Relaxed surfaces of MgGeO3 (R-3)

Miller indices refer to the conventional cell with roughly a = 4.9 Å, c = 13.7 Å. A slab's termination, or an adsorbate's site, needn't be the most stable one. Unless it was free, the lattice is the bulk crystal's, which may come from another functional.

A (0001) slab (6 Ge, 6 Mg and 18 O atoms), relaxed in r2SCAN+rVV10:
30
Lattice="4.9375 0 0 -2.4687 4.276 0 0 0 27.3313" pbc="T T F"
Mg 0 0 7.661
O 3.081 0.029 8.012
O 0.953 1.593 8.012
O 3.372 2.654 8.012
Ge 0 2.851 8.956
Ge 2.469 1.425 9.146
O -0.847 1.578 10.135
O 1.526 2.754 10.135
O -0.679 4.221 10.135
Mg 0 0 11.061
Mg 0 2.851 11.717
O 3.439 0.102 12.605
O 0.837 1.246 12.605
O 3.129 2.928 12.605
Ge 2.469 1.425 13.477
Ge 0 0 13.854
O 1.631 0.179 14.726
O 3.967 1.323 14.726
O 1.808 2.774 14.726
Mg 0 2.851 15.614
Mg 2.469 1.425 16.27
O 0.679 1.481 17.196
O -1.526 2.948 17.196
O 0.847 4.124 17.196
Ge 0 0 18.185
Ge 0 2.851 18.375
O -0.612 1.396 19.319
O 1.566 3.047 19.319
O -0.953 4.108 19.319
Mg 2.469 1.425 19.67

A (10-17) slab (12 Ge, 12 Mg and 36 O atoms), relaxed in r2SCAN+rVV10:
60
Lattice="4.9375 0 0 -2.4687 10.9714 0 0 0 25.6564" pbc="T T F"
O -1.01 8.691 7.277
O 1.587 9.703 7.585
Mg -0.03 0.426 7.904
O 1.855 0.382 8.242
Ge 2.542 8.202 8.347
O 2.945 6.428 8.45
Ge -0.005 9.6 8.461
O 4.034 1.849 8.876
O 0.856 7.995 9.17
Mg -0.198 6.36 9.332
O 1.619 2.914 9.372
Mg 2.479 4.682 9.389
O -1.5 9.093 9.701
Ge 2.499 1.253 9.831
O -0.604 4.418 10.022
O 0.719 10.467 10.127
Ge 0.032 2.644 10.26
O 1.471 5.714 10.744
O 0.893 1.018 10.824
Mg 0.015 8.621 11.07
Mg 2.476 10.2 11.059
O -0.85 6.759 11.225
O 3.456 2.069 11.301
Ge 0.005 5.096 11.818
O 1.803 8.295 11.912
O 0.65 3.373 11.982
Ge 2.455 6.561 12.082
O -0.968 9.627 12.493
O 3.301 4.88 12.657
Mg 2.478 3.038 12.793
Mg -0.009 1.544 12.863
O 1.637 10.674 13
O 0.968 5.927 13.163
Ge 2.483 8.993 13.575
O 1.818 1.21 13.674
O 3.134 7.259 13.744
Ge -0.005 10.458 13.838
O 3.951 2.514 14.355
O 0.85 8.795 14.432
Mg 2.461 5.354 14.598
Mg -0.015 6.933 14.587
O 1.576 3.564 14.832
O -1.471 9.84 14.912
Ge 2.437 1.938 15.396
O -0.719 5.087 15.53
O 3.073 0.164 15.634
Ge -0.03 3.33 15.826
O 1.5 6.461 15.956
O 0.849 1.669 16.284
Mg 0.198 9.194 16.324
Mg 2.458 10.872 16.268
O -0.856 7.559 16.486
O 3.372 2.734 16.78
Ge 0.005 5.954 17.196
O 1.993 9.126 17.206
Ge 2.396 7.352 17.309
O 0.614 4.201 17.414
Mg 2.499 4.156 17.752
O 3.35 5.851 18.071
O 1.01 6.863 18.379

A (10-14) slab (8 Ge, 8 Mg and 24 O atoms), relaxed in r2SCAN+rVV10:
40
Lattice="4.9375 0 0 0 7.3028 0 0 0 24.7606" pbc="T T F"
O 1.472 5.721 7.204
O 0.511 3.179 7.8
O 4.103 6.683 7.853
Ge 0.107 4.94 8.124
Mg 0.02 1.159 8.235
Mg 2.294 2.867 8.628
Ge 2.498 6.267 8.576
O 1.869 0.767 8.819
O 3.347 4.532 8.817
O 1.003 5.425 9.654
O 3.955 1.866 9.816
O 3.134 6.585 10.462
O 1.633 2.761 10.56
Ge 2.488 0.988 10.702
Mg 2.47 4.595 10.892
Mg 4.931 6.096 11.23
Ge 4.935 2.345 11.341
O 0.85 0.595 11.498
O 4.274 4.065 11.608
O 3.45 1.466 12.226
O 1.488 5.21 12.535
O 0.663 2.611 13.153
O 4.088 6.081 13.263
Ge 0.003 4.332 13.42
Mg 0.007 0.581 13.531
Mg 2.468 2.081 13.869
Ge 2.449 5.689 14.058
O 3.304 3.916 14.201
O 1.804 0.091 14.298
O 0.982 4.811 14.944
O 3.935 1.251 15.106
O 1.591 2.145 15.944
O 3.069 5.91 15.942
Mg 2.643 3.81 16.133
Ge 2.439 0.409 16.185
Mg 4.917 5.517 16.526
Ge 4.83 1.736 16.637
O 0.835 7.297 16.908
O 4.427 3.497 16.96
O 3.466 0.955 17.556

A (0001) slab (10 Ge, 10 Mg and 30 O atoms), relaxed in r2SCAN+rVV10 with the first 20 atoms held:
50
Lattice="4.9375 0 0 -2.4687 4.276 0 0 0 36.4584" pbc="T T F"
Ge 0 0 13.847
O 1.631 0.18 14.73
O 3.966 1.323 14.73
O 1.809 2.773 14.73
Mg 0 2.851 15.608
Mg 2.469 1.425 16.287
O 0.659 1.503 17.165
O -1.497 2.953 17.165
O 0.838 4.096 17.165
Ge 0 0 18.047
Ge 0 2.851 18.411
O -0.659 1.348 19.294
O 1.631 3.031 19.294
O -0.972 4.173 19.294
Mg 2.469 1.425 20.171
Mg 0 0 20.851
O 3.128 0.077 21.728
O 0.972 1.528 21.728
O 3.306 2.67 21.728
Ge 0 2.851 22.611
Mg 0 0 7.663
O 3.081 0.029 8.014
O 0.953 1.593 8.014
O 3.372 2.654 8.014
Ge 0 2.851 8.958
Ge 2.469 1.425 9.148
O -0.847 1.578 10.136
O 1.526 2.754 10.136
O -0.679 4.22 10.136
Mg 0 0 11.06
Mg 0 2.851 11.718
O 3.439 0.103 12.605
O 0.839 1.246 12.605
O 3.129 2.926 12.605
Ge 2.469 1.425 13.485
Ge 2.469 1.425 22.973
O -0.839 1.604 23.853
O 1.499 2.747 23.853
O -0.66 4.2 23.853
Mg 0 0 24.74
Mg 0 2.851 25.398
O 3.412 0.097 26.322
O 0.847 1.273 26.322
O 3.147 2.906 26.322
Ge 2.469 1.425 27.311
Ge 0 0 27.501
O 1.566 0.197 28.445
O 3.984 1.258 28.445
O 1.856 2.822 28.445
Mg 0 2.851 28.796
